Relaxed point defects in YSc3O6 (Ia-3)

Each is one defect in a periodic cell, named by the atoms that it adds and removes. Nearby atoms may have rearranged, and its site needn't be the most stable one. Unless it was free, the lattice is the bulk crystal's, which may come from another functional.

Mn in place of one Sc atom (MnO48Sc23Y8, charge +4, atomic moments summing to 1.9 μB), loosely relaxed in r2SCAN:
80
Lattice="0 0 -10.0318 0 10.0318 0 10.0318 0 0" pbc="T T T"
Y 5.024 10.02 -10.014
O 6.528 3.693 -8.986
O 1.466 6.399 -8.983
O 8.616 8.705 -8.992
O 3.23 1.086 -8.759
O 8.996 1.485 -8.723
O 1.008 3.576 -8.726
O 6.044 6.495 -8.741
O 3.968 8.572 -8.679
O 6.3 1.037 -8.523
O 3.697 3.898 -8.547
O 8.715 6.051 -8.532
O 1.441 9.125 -8.415
Sc 5.075 2.542 -7.751
Sc 10.004 7.48 -7.788
Mn 2.657 0.009 -7.525
Sc 2.201 5.015 -7.525
Sc 7.248 5.016 -7.526
Sc 7.841 10.024 -7.524
Sc 10.005 2.551 -7.261
Sc 5.081 7.482 -7.3
O 1.433 0.911 -6.64
O 8.714 3.978 -6.513
O 3.697 6.131 -6.503
O 6.296 8.994 -6.53
O 3.958 1.446 -6.375
O 6.042 3.527 -6.309
O 1.007 6.45 -6.323
O 8.996 8.549 -6.326
O 3.222 8.945 -6.305
O 8.613 1.325 -6.061
O 1.47 3.634 -6.068
O 6.53 6.333 -6.064
Y 5.026 0.011 -5.037
Sc 2.553 2.228 -4.993
Sc 7.537 2.794 -5.013
Y -0.001 4.977 -5.006
Y 5.035 5.058 -5.002
Sc 2.438 7.159 -4.98
Sc 7.528 7.818 -5.016
Y 0.008 10.012 -5.006
O 6.499 1.297 -4.024
O 3.54 3.711 -4.006
O 8.546 6.332 -3.983
O 1.553 8.72 -4.016
O 1.046 1.492 -3.724
O 8.995 3.5 -3.688
O 3.976 6.533 -3.703
O 6.046 8.554 -3.703
O 3.715 1.022 -3.55
O 6.337 3.98 -3.524
O 1.332 6.044 -3.545
O 8.74 9.01 -3.524
Sc 5.018 2.503 -2.809
Sc 0.001 7.519 -2.792
Sc 2.247 -0.001 -2.508
Sc 2.831 5.017 -2.511
Sc 7.812 5.02 -2.509
Sc 7.219 10.028 -2.507
Sc 0.007 2.508 -2.226
Sc 5.02 7.528 -2.21
O 8.741 1.024 -1.494
O 1.333 3.987 -1.473
O 6.338 6.05 -1.494
O 3.713 9.007 -1.466
O 6.045 1.478 -1.317
O 3.975 3.499 -1.317
O 8.998 6.528 -1.327
O 1.043 8.541 -1.297
O 1.552 1.311 -1.004
O 8.548 3.699 -1.035
O 3.541 6.321 -1.015
O 6.497 8.733 -0.995
Y 0.01 0.018 -0.01
Sc 7.526 2.212 -0.001
Sc 2.438 2.869 -0.038
Y 5.034 4.975 -0.018
Y 0 5.054 -0.009
Sc 7.537 7.235 -0.008
Sc 2.552 7.802 -0.026

Mn in place of one Sc atom (MnO48Sc23Y8, charge -2, atomic moments summing to 2.2 μB), loosely relaxed in r2SCAN:
80
Lattice="0 0 -10.0318 0 10.0318 0 10.0318 0 0" pbc="T T T"
Y 0.061 0.049 -9.994
Sc 2.495 2.81 -9.999
Y 0.009 5.044 -10.029
Y 5.005 5.044 -10.016
Sc 7.555 7.203 -10.001
Sc 2.55 7.847 -10.008
Y 5.062 9.931 -9.969
O 3.636 1.32 -9.135
O 6.493 3.681 -9.022
O 1.496 6.384 -8.998
O 8.601 8.718 -9.01
O 4.129 8.304 -8.821
O 8.995 1.509 -8.704
O 0.994 3.592 -8.697
O 6.114 6.439 -8.683
O 3.672 3.988 -8.557
O 6.352 1.006 -8.52
O 8.755 6.048 -8.51
O 1.423 9.145 -8.493
Sc 5.027 2.51 -7.886
Sc 0.068 7.576 -7.826
Mn 2.521 0.565 -7.709
Sc 2.175 5.014 -7.515
Sc 7.229 5.008 -7.525
Sc 7.859 10.021 -7.517
Sc 0.023 2.486 -7.212
Sc 4.984 7.494 -7.181
O 3.825 1.524 -6.473
O 8.707 3.984 -6.487
O 3.691 5.937 -6.492
O 6.36 8.994 -6.533
O 1.255 0.987 -6.389
O 6.026 3.468 -6.332
O 1.033 6.498 -6.328
O 9.018 8.518 -6.314
O 8.534 1.299 -6.02
O 1.472 3.683 -6.024
O 6.506 6.303 -6.009
O 3.694 8.523 -5.88
Y 4.985 0.02 -5.127
Sc 2.469 2.19 -4.983
Sc 7.53 2.8 -5.012
Y 5.019 4.969 -5.013
Y 10.017 5.025 -5.012
Sc 2.542 7.182 -4.998
Sc 7.501 7.83 -5.011
Y 9.996 9.996 -4.958
O 6.491 1.309 -4.004
O 3.526 3.664 -3.986
O 8.53 6.329 -3.985
O 1.479 8.686 -3.975
O 0.997 1.479 -3.675
O 9.014 3.524 -3.685
O 4.011 6.432 -3.668
O 6.008 8.571 -3.716
O 3.686 1.005 -3.582
O 6.336 3.971 -3.507
O 1.309 6.01 -3.495
O 8.69 8.983 -3.491
Sc 5.011 2.472 -2.806
Sc 0.008 7.522 -2.795
Sc 2.826 4.99 -2.491
Sc 7.829 5.008 -2.499
Sc 2.206 10.016 -2.505
Sc 7.19 10.024 -2.504
Sc 10.026 2.507 -2.181
Sc 5.023 7.519 -2.216
O 8.712 1.022 -1.473
O 1.319 3.99 -1.466
O 6.333 6.028 -1.486
O 3.717 9.017 -1.502
O 6.027 1.436 -1.312
O 4.009 3.529 -1.315
O 9.007 6.503 -1.313
O 1.02 8.564 -1.3
O 1.5 1.334 -1.055
O 8.542 3.703 -1.004
O 3.514 6.328 -1.031
O 6.54 8.674 -1.031
Sc 7.519 2.179 -0.006

Mn in place of one Sc atom (MnO48Sc23Y8, charge +3, atomic moments summing to 1 μB), loosely relaxed in r2SCAN:
80
Lattice="0 0 -10.0318 0 10.0318 0 10.0318 0 0" pbc="T T T"
Y 5.031 10.022 -10.013
O 6.517 3.696 -8.986
O 1.466 6.4 -8.984
O 8.618 8.705 -8.996
O 3.233 1.088 -8.762
O 8.998 1.484 -8.719
O 1.007 3.58 -8.725
O 6.041 6.499 -8.74
O 3.969 8.576 -8.676
O 6.305 1.034 -8.529
O 3.696 3.901 -8.548
O 8.712 6.051 -8.533
O 1.442 9.127 -8.417
Sc 5.088 2.544 -7.759
Sc 9.997 7.481 -7.792
Mn 2.662 0.009 -7.524
Sc 2.197 5.014 -7.525
Sc 7.241 5.014 -7.527
Sc 7.844 10.028 -7.524
Sc 9.994 2.551 -7.257
Sc 5.09 7.481 -7.292
O 1.433 0.909 -6.636
O 8.71 3.98 -6.514
O 3.696 6.127 -6.501
O 6.302 8.995 -6.522
O 3.96 1.445 -6.378
O 6.039 3.526 -6.31
O 1.007 6.448 -6.326
O 9 8.547 -6.328
O 3.227 8.941 -6.3
O 8.618 1.324 -6.055
O 1.467 3.632 -6.067
O 6.52 6.332 -6.064
Y 5.032 0.011 -5.039
Sc 2.549 2.221 -4.991
Sc 7.538 2.799 -5.004
Y 10.022 4.976 -5.005
Y 5.039 5.053 -5.001
Sc 2.438 7.153 -4.982
Sc 7.53 7.814 -5.014
Y 0.006 10.011 -5.004
O 6.497 1.296 -4.025
O 3.539 3.706 -4.008
O 8.553 6.329 -3.99
O 1.556 8.716 -4.019
O 1.044 1.486 -3.717
O 9.001 3.505 -3.691
O 3.977 6.527 -3.7
O 6.042 8.554 -3.699
O 3.716 1.021 -3.552
O 6.339 3.981 -3.533
O 1.334 6.043 -3.546
O 8.738 9.013 -3.532
Sc 5.028 2.504 -2.814
Sc 10.015 7.515 -2.797
Sc 2.242 0.001 -2.509
Sc 2.835 5.014 -2.51
Sc 7.819 5.015 -2.509
Sc 7.221 10.029 -2.508
Sc 10.016 2.515 -2.221
Sc 5.029 7.526 -2.205
O 8.737 1.018 -1.486
O 1.334 3.989 -1.473
O 6.339 6.048 -1.487
O 3.714 9.009 -1.466
O 6.041 1.478 -1.318
O 3.976 3.503 -1.318
O 9.001 6.526 -1.326
O 1.044 8.548 -1.304
O 1.553 1.316 -1.002
O 8.554 3.701 -1.027
O 3.538 6.324 -1.013
O 6.496 8.734 -0.991
Y 0.007 0.021 -0.011
Sc 7.531 2.218 -0.005
Sc 2.438 2.875 -0.039
Y 5.039 4.976 -0.018
Y 10.022 5.053 -0.013
Sc 7.537 7.23 -0.014
Sc 2.549 7.809 -0.027

Mn in place of one Sc atom (MnO96Sc47Y16, charge +2, atomic moments summing to 2 μB), relaxed in r2SCAN:
160
Lattice="-10.0318 -10.0318 0 -10.0318 0 -10.0318 0 -10.0318 -10.0318" pbc="T T T"
O -11.442 -11.357 -19.032
O -14.016 -13.567 -18.741
O -16.378 -16.158 -18.591
Sc -12.842 -15.045 -17.551
Sc -12.217 -10.032 -17.556
Sc -15.043 -12.54 -17.252
Sc -10.053 -7.493 -17.272
O -8.57 -9.133 -16.649
O -16.358 -14.05 -16.545
O -13.71 -11.056 -16.536
O -16.099 -18.637 -16.409
O -11.043 -11.519 -16.367
O -14.044 -16.551 -16.349
O -18.595 -16.435 -16.09
O -13.552 -13.728 -16.068
O -11.443 -8.706 -16.079
Sc -17.553 -12.851 -15.051
Y -15.04 -10.036 -15.054
Sc -12.535 -17.264 -15.042
Y -15.031 -15.029 -15.029
Sc -12.535 -12.234 -15.047
Y -10.012 -10.059 -15.046
Sc -7.486 -7.827 -15.024
Y -10.022 -5.027 -15.041
O -13.579 -18.761 -14.045
O -16.527 -16.37 -14.035
O -11.509 -13.726 -14.021
O -8.503 -11.354 -14.035
O -13.548 -8.711 -14.03
O -8.997 -8.544 -13.767
O -11.053 -16.547 -13.724
O -16.071 -13.558 -13.721
O -14.005 -11.514 -13.719
O -11.057 -6.506 -13.728
O -13.719 -16.082 -13.555
O -18.739 -14.029 -13.561
O -8.7 -14.024 -13.576
O -11.325 -11.044 -13.57
O -6.331 -9.011 -13.574
Sc -15.034 -17.561 -12.843
Sc -10.034 -12.542 -12.836
Sc -17.248 -15.047 -12.54
Sc -12.231 -15.048 -12.54
Sc -12.842 -10.02 -12.538
Sc -7.817 -10.029 -12.524
Sc -2.81 -10.044 -12.542
Sc -12.234 -5.016 -12.54
Sc -10.034 -17.554 -12.244
Sc -15.035 -12.534 -12.237
Sc -5.012 -12.541 -12.225
Sc -10.031 -7.523 -12.24
O -11.325 -19.052 -11.509
O -8.7 -16.072 -11.505
O -13.719 -14.014 -11.525
O -16.362 -11.053 -11.507
O -6.329 -11.052 -11.514
O -11.353 -9.004 -11.517
O -8.707 -6.035 -11.519
O -11.053 -13.549 -11.356
O -9.001 -11.512 -11.361
O -3.974 -8.549 -11.361
O -6.038 -6.506 -11.359
O -11.057 -3.526 -11.352
O -19.029 -11.519 -11.312
O -14.037 -8.544 -11.346
O -11.508 -16.37 -11.059
O -6.494 -13.733 -11.058
O -3.517 -11.353 -11.05
O -8.544 -8.703 -11.067
O -11.509 -6.333 -11.051
O -16.528 -13.725 -11.044
O -13.579 -11.334 -11.035
Sc -7.573 -17.217 -10.055
Y -15.032 -15.066 -10.05
Sc -17.518 -12.236 -10.055
Y -10.011 -20.036 -10.033
Y -10.042 -15.026 -10.033
Sc -12.534 -12.832 -10.038
Sc -7.517 -12.233 -10.026
Y -15.05 -10.032 -10.026
Y -10.026 -10.028 -10.03
Y -5.008 -10.028 -10.026
Sc -12.535 -7.822 -10.035
Sc -2.503 -7.83 -10.034
Sc -7.522 -7.213 -10.029
Y -15.045 -5.024 -10.023
Y -10.022 -5.005 -10.039
Sc -12.533 -2.811 -10.034
O -8.532 -13.736 -9.007
O -11.519 -11.345 -9.01
O -6.495 -8.701 -9.009
O -13.56 -6.339 -8.99
O -3.52 -6.336 -9.012
O -8.563 -3.629 -8.99
O -16.737 -8.9 -8.823
O -9.025 -16.521 -8.724
O -14.043 -13.545 -8.731
O -16.098 -11.46 -8.672
O -6.031 -11.516 -8.711
O -11.065 -8.547 -8.707
O -1.012 -8.544 -8.713
O -9.001 -6.477 -8.707
O -11.362 -14.012 -8.553
O -8.706 -11.059 -8.547
O -13.759 -9.002 -8.54
O -3.678 -9.009 -8.544
O -6.327 -6.013 -8.534
O -11.344 -3.993 -8.527
O -8.57 -0.898 -8.431
Sc -10.027 -12.539 -7.826
Sc -15.014 -7.512 -7.786
Sc -5.012 -7.524 -7.828
Sc -10.052 -2.538 -7.808
Sc -7.826 -15.059 -7.524
Mn -17.313 -10.031 -7.523
Sc -12.237 -10.032 -7.525
Sc -7.212 -10.032 -7.524
Sc -7.826 -5.004 -7.524
Sc -2.81 -5.019 -7.529
Sc -4.983 -2.52 -7.264
Sc -10.027 -7.525 -7.222
O -13.76 -11.062 -6.509
O -8.706 -9.005 -6.503
O -11.363 -6.052 -6.495
O -1.312 -6.038 -6.521
O -6.347 -3.904 -6.488
O -9.001 -13.586 -6.341
O -11.065 -11.518 -6.341
O -6.031 -8.547 -6.338
O -3.984 -6.498 -6.339
O -9.025 -3.543 -6.325
O -6.705 -1.13 -6.225
O -3.529 -3.693 -6.058
O -6.495 -11.363 -6.04
O -11.519 -8.718 -6.038
O -8.532 -6.328 -6.042
Sc -12.535 -12.241 -5.015
Y -15.05 -10.032 -5.021
Y -10.026 -10.036 -5.019
Sc -7.517 -7.831 -5.022
Sc -2.502 -7.221 -5.014
Y -10.042 -5.038 -5.015
Y -5.013 -5.008 -5.025
Sc -7.573 -2.847 -4.994
O -8.544 -11.361 -3.982
O -6.494 -6.331 -3.99
O -1.478 -3.698 -3.998
O -9.001 -8.552 -3.688
O -6.046 -3.507 -3.709
O -4.005 -1.488 -3.703
O -11.353 -11.059 -3.531
O -6.329 -9.012 -3.534
O -3.694 -6.033 -3.541
Sc -10.03 -12.54 -2.808
Sc -5.012 -7.523 -2.823
Sc -7.817 -10.035 -2.523
Sc -7.201 -5.016 -2.508
O -3.694 -4 -1.476
O -6.046 -6.525 -1.308
O -8.503 -8.709 -1.014

Mn in place of one Sc atom (MnO96Sc47Y16, atomic moments summing to 3.9 μB), relaxed in r2SCAN:
160
Lattice="-10.0318 -10.0318 0 -10.0318 0 -10.0318 0 -10.0318 -10.0318" pbc="T T T"
Y -20.043 -20.034 -20.052
O -11.486 -11.35 -19.039
O -14.018 -13.557 -18.741
O -16.374 -16.04 -18.579
Sc -12.851 -15.055 -17.556
Sc -12.228 -10.032 -17.556
Sc -10.025 -7.517 -17.263
Sc -15.049 -12.541 -17.247
O -8.656 -9.078 -16.603
O -16.126 -18.673 -16.454
O -16.373 -14.021 -16.526
O -13.724 -11.053 -16.534
O -14.056 -16.56 -16.368
O -11.06 -11.527 -16.371
O -18.581 -16.398 -16.079
O -13.565 -13.731 -16.071
O -11.482 -8.714 -16.073
Sc -12.55 -17.255 -15.05
Y -10.007 -10.063 -15.061
Sc -7.509 -7.854 -15.068
Y -10.037 -15.054 -15.043
Y -15.049 -15.049 -15.05
Sc -17.554 -12.849 -15.044
Sc -12.543 -12.235 -15.045
Y -15.046 -10.032 -15.047
Y -10.025 -5.021 -15.047
O -13.57 -18.746 -14.03
O -16.537 -16.379 -14.042
O -11.523 -13.727 -14.024
O -8.546 -11.368 -14.009
O -13.554 -8.714 -14.031
O -9.005 -8.55 -13.757
O -11.065 -16.537 -13.727
O -16.07 -13.566 -13.718
O -14.027 -11.518 -13.723
O -11.049 -6.506 -13.73
O -13.732 -16.073 -13.562
O -18.737 -14.029 -13.56
O -8.719 -14.034 -13.554
O -11.351 -11.052 -13.572
O -6.335 -9.012 -13.588
Sc -15.049 -17.561 -12.854
Sc -10.033 -12.544 -12.844
Sc -17.24 -15.048 -12.54
Sc -12.241 -15.047 -12.539
Sc -12.847 -10.032 -12.536
Sc -7.824 -10.036 -12.547
Sc -2.816 -10.031 -12.543
Sc -12.226 -5.016 -12.54
Sc -10.034 -17.552 -12.235
Sc -15.049 -12.533 -12.224
Sc -5.01 -12.538 -12.236
Sc -10.025 -7.526 -12.241
O -11.352 -19.042 -11.507
O -8.719 -16.062 -11.525
O -13.733 -14.022 -11.517
O -16.368 -11.051 -11.487
O -6.332 -11.049 -11.522
O -11.348 -9.008 -11.522
O -8.705 -6.036 -11.52
O -11.066 -13.558 -11.352
O -9.006 -11.517 -11.353
O -14.019 -8.547 -11.352
O -3.996 -8.545 -11.355
O -6.038 -6.497 -11.361
O -11.05 -3.527 -11.351
O -19.038 -11.516 -11.324
O -11.523 -16.367 -11.055
O -6.498 -13.719 -11.051
O -8.541 -8.707 -11.071
O -11.507 -6.336 -11.057
O -16.539 -13.714 -11.037
O -13.57 -11.348 -11.048
O -3.522 -11.35 -11.048
Sc -7.514 -17.234 -10.038
Y -10.038 -15.041 -10.035
Sc -12.55 -12.839 -10.028
Sc -17.548 -12.21 -10.013
Sc -7.522 -12.232 -10.034
Y -15.054 -10.012 -9.999
Y -10.026 -10.028 -10.035
Y -5.014 -10.032 -10.032
Sc -12.534 -7.828 -10.032
Sc -2.512 -7.827 -10.034
Sc -7.522 -7.215 -10.036
Y -10.026 -5.012 -10.034
Y -5.018 -5.013 -10.028
Sc -12.53 -2.81 -10.028
O -16.5 -8.641 -9.076
O -8.553 -13.721 -9.01
O -11.511 -11.351 -9.013
O -6.503 -8.711 -9.012
O -13.564 -6.337 -9.012
O -3.533 -6.331 -9.008
O -8.55 -3.669 -9.002
O -9.014 -16.523 -8.713
O -14.061 -13.529 -8.712
O -6.036 -11.517 -8.709
O -11.044 -8.543 -8.713
O -1.028 -8.537 -8.709
O -9.009 -6.498 -8.712
O -16.14 -11.408 -8.613
O -6.341 -6.042 -8.551
O -11.368 -14.018 -8.547
O -8.707 -11.052 -8.549
O -13.707 -9.003 -8.542
O -3.692 -9.009 -8.545
O -11.349 -3.996 -8.54
O -8.667 -0.964 -8.483
Sc -15.075 -7.539 -7.86
Sc -10.032 -12.537 -7.833
Sc -5.017 -7.522 -7.832
Sc -10.029 -2.517 -7.817
Sc -7.835 -15.042 -7.527
Mn -17.335 -10.043 -7.528
Sc -12.22 -10.031 -7.524
Sc -7.216 -10.032 -7.523
Sc -7.835 -5.022 -7.521
Sc -2.819 -5.009 -7.522
Sc -10.032 -7.526 -7.214
Sc -5.042 -2.493 -7.182
O -13.707 -11.06 -6.505
O -8.708 -9.012 -6.499
O -11.365 -6.044 -6.5
O -1.316 -6.037 -6.51
O -6.342 -4.022 -6.499
O -9.009 -13.566 -6.336
O -11.044 -11.52 -6.335
O -6.036 -8.547 -6.338
O -3.985 -6.507 -6.339
O -9.014 -3.54 -6.335
O -6.503 -11.353 -6.035
O -11.511 -8.712 -6.034
O -8.551 -6.343 -6.037
O -3.533 -3.694 -6.036
O -6.468 -1.389 -5.969
Sc -12.535 -12.235 -5.015
Y -15.053 -10.048 -5.048
Y -10.027 -10.035 -5.012
Sc -7.522 -7.832 -5.013
Sc -2.498 -7.224 -5.019
Y -5.012 -5.024 -5.014
Sc -7.514 -2.831 -5.008
O -8.541 -11.357 -3.977
O -6.498 -6.345 -3.995
O -1.476 -3.697 -3.992
O -9.007 -8.547 -3.694
O -6.03 -3.549 -3.681
O -3.987 -1.485 -3.695
O -11.348 -11.056 -3.524
O -6.331 -9.016 -3.523
O -3.684 -6.044 -3.531
Sc -10.026 -12.54 -2.808
Sc -5.01 -7.525 -2.811
Sc -7.824 -10.028 -2.5
Sc -7.215 -5.016 -2.507
O -3.684 -3.989 -1.486
O -6.03 -6.483 -1.334
O -8.547 -8.697 -1.037
Y -5.011 -5.009 -0.001

Mn in place of one Sc atom (MnO96Sc47Y16, charge -1, atomic moments summing to 4.7 μB), relaxed in r2SCAN:
160
Lattice="-10.0318 -10.0318 0 -10.0318 0 -10.0318 0 -10.0318 -10.0318" pbc="T T T"
O -11.525 -11.349 -19.046
O -14.023 -13.555 -18.744
O -16.366 -16.039 -18.577
Sc -12.846 -15.046 -17.556
Sc -12.229 -10.032 -17.556
Sc -15.043 -12.537 -17.247
Sc -10.017 -7.524 -17.241
O -16.368 -14.015 -16.53
O -13.725 -11.05 -16.532
O -8.725 -8.958 -16.505
O -13.999 -16.509 -16.381
O -11.053 -11.521 -16.374
O -16.03 -18.467 -16.313
O -18.573 -16.339 -16.064
O -13.565 -13.718 -16.069
O -11.526 -8.715 -16.066
Sc -12.542 -17.244 -15.053
Y -15.052 -15.056 -15.054
Y -10.011 -10.034 -15.067
Sc -7.526 -7.822 -15.062
Sc -17.552 -12.845 -15.045
Sc -12.535 -12.227 -15.048
Y -15.043 -10.031 -15.042
O -13.562 -18.738 -14.031
O -16.534 -16.362 -14.013
O -11.516 -13.725 -14.028
O -8.545 -11.36 -14.025
O -13.562 -8.71 -14.018
O -11.054 -16.533 -13.727
O -16.066 -13.56 -13.729
O -14.025 -11.52 -13.722
O -9.013 -8.556 -13.714
O -11.048 -6.497 -13.726
O -13.723 -16.067 -13.565
O -18.743 -14.021 -13.562
O -8.708 -14.027 -13.557
O -11.351 -11.053 -13.566
O -6.34 -9.014 -13.558
Sc -15.051 -17.558 -12.856
Sc -10.029 -12.54 -12.85
Sc -17.25 -15.048 -12.54
Sc -12.229 -15.048 -12.54
Sc -12.85 -10.039 -12.532
Sc -7.833 -10.032 -12.546
Sc -2.819 -10.025 -12.548
Sc -12.231 -5.016 -12.54
Sc -10.029 -17.556 -12.23
Sc -15.051 -12.538 -12.224
Sc -5.013 -12.532 -12.242
Sc -10.031 -7.53 -12.234
O -11.351 -19.043 -11.514
O -8.708 -16.069 -11.523
O -13.723 -14.029 -11.515
O -6.339 -11.054 -11.516
O -16.372 -11.05 -11.521
O -11.356 -9.012 -11.515
O -8.711 -6.043 -11.518
O -11.054 -13.563 -11.353
O -19.045 -11.508 -11.366
O -9.01 -11.52 -11.352
O -3.993 -8.544 -11.358
O -6.034 -6.504 -11.351
O -11.048 -3.535 -11.354
O -14.032 -8.563 -11.344
O -11.516 -16.37 -11.052
O -16.534 -13.733 -11.066
O -6.498 -13.722 -11.054
O -3.53 -11.354 -11.061
O -11.52 -6.343 -11.058
O -13.562 -11.358 -11.049
O -8.544 -8.713 -11.05
Sc -7.506 -17.251 -10.018
Y -10.022 -15.05 -10.036
Sc -12.541 -12.852 -10.027
Sc -17.558 -12.242 -10.018
Sc -7.521 -12.231 -10.035
Y -15.067 -10.051 -9.99
Y -20.043 -10.03 -10.012
Y -10.033 -10.032 -10.035
Y -5.011 -10.033 -10.038
Sc -12.547 -7.838 -10.031
Sc -2.503 -7.837 -10.033
Sc -7.52 -7.219 -10.035
Y -10.036 -5.026 -10.028
Y -5.02 -5.008 -10.025
Sc -12.533 -2.812 -10.034
O -8.546 -13.719 -9.011
O -11.513 -11.356 -9.009
O -16.488 -8.661 -9.035
O -6.498 -8.714 -9.011
O -13.556 -6.333 -9.018
O -3.533 -6.346 -9.011
O -8.541 -3.724 -9.016
O -16.031 -11.627 -8.766
O -9.002 -16.527 -8.706
O -13.999 -13.587 -8.7
O -6.036 -11.516 -8.71
O -11.05 -8.548 -8.71
O -1.021 -8.543 -8.705
O -9.007 -6.515 -8.711
O -11.356 -3.993 -8.554
O -8.725 -1.075 -8.575
O -11.34 -14.032 -8.543
O -8.707 -11.051 -8.548
O -13.716 -9.009 -8.54
O -3.694 -9.014 -8.548
O -6.336 -6.048 -8.549
Sc -10.031 -12.538 -7.834
Sc -15.064 -7.525 -7.834
Sc -5.011 -7.527 -7.832
Sc -10.017 -2.508 -7.839
Sc -7.83 -15.04 -7.523
Mn -17.287 -10.032 -7.524
Sc -12.228 -10.032 -7.524
Sc -7.213 -10.032 -7.524
Sc -7.83 -5.024 -7.525
Sc -2.814 -5.018 -7.523
Sc -10.031 -7.525 -7.214
Sc -5.033 -2.507 -7.215
O -13.716 -11.056 -6.508
O -8.707 -9.014 -6.501
O -11.34 -6.031 -6.505
O -1.324 -6.039 -6.493
O -6.334 -4.024 -6.502
O -9.007 -13.549 -6.337
O -11.05 -11.516 -6.338
O -6.036 -8.549 -6.338
O -3.991 -6.509 -6.336
O -9.002 -3.537 -6.342
O -6.497 -11.35 -6.037
O -11.514 -8.707 -6.039
O -8.545 -6.345 -6.037
O -3.524 -3.699 -6.03
O -6.456 -1.37 -6.014
Y -15.068 -10.013 -5.058
Y -10.036 -15.038 -5.02
Sc -12.547 -12.226 -5.018
Y -10.033 -10.031 -5.013
Sc -7.521 -7.833 -5.012
Sc -2.502 -7.22 -5.014
Y -10.022 -5.014 -5.012
Y -5.01 -5.019 -5.014
Sc -7.505 -2.813 -5.03
O -8.544 -11.351 -3.999
O -6.498 -6.342 -3.994
O -1.488 -3.689 -3.99
O -9.01 -8.544 -3.696
O -6.032 -3.539 -3.69
O -4 -1.469 -3.704
O -11.356 -11.051 -3.532
O -6.339 -9.009 -3.532
O -3.692 -6.045 -3.526
Sc -10.031 -12.534 -2.814
Sc -5.013 -7.531 -2.806
Sc -7.833 -10.032 -2.502
Sc -7.213 -5.016 -2.508
O -3.692 -3.987 -1.491
O -6.032 -6.492 -1.326
O -8.545 -8.704 -1.023
Y -5.01 -5.013 -0.002
